Relaxed crystal structures

Mg2TeO5 (C2/c), relaxed in r2SCAN+rVV10:
{"group": "C2/c", "cell": {"a": 10.318, "b": 5.14, "c": 7.162, "beta": 112.22}, "sites": [["Mg", "8f", 0.1356, 0.4844, 0.2353], ["Te", "4a", 0, 0, 0], ["O", "4e", 0, 0.8185, 0.25], ["O", "8f", 0.0781, 0.3192, 0.4561], ["O", "8f", 0.1781, 0.1412, 0.142]]}

Mg2TeO5 (Cmcm), relaxed in r2SCAN+rVV10:
{"group": "Cmcm", "cell": {"a": 3.869, "b": 10.127, "c": 9.87}, "sites": [["Te", "4c", 0, 0.1803, 0.25], ["Mg", "8f", 0, 0.1385, 0.5671], ["O", "4c", 0, 0.725, 0.25], ["O", "8f", 0, 0.0511, 0.1166], ["O", "8f", 0, 0.3044, 0.1006]]}
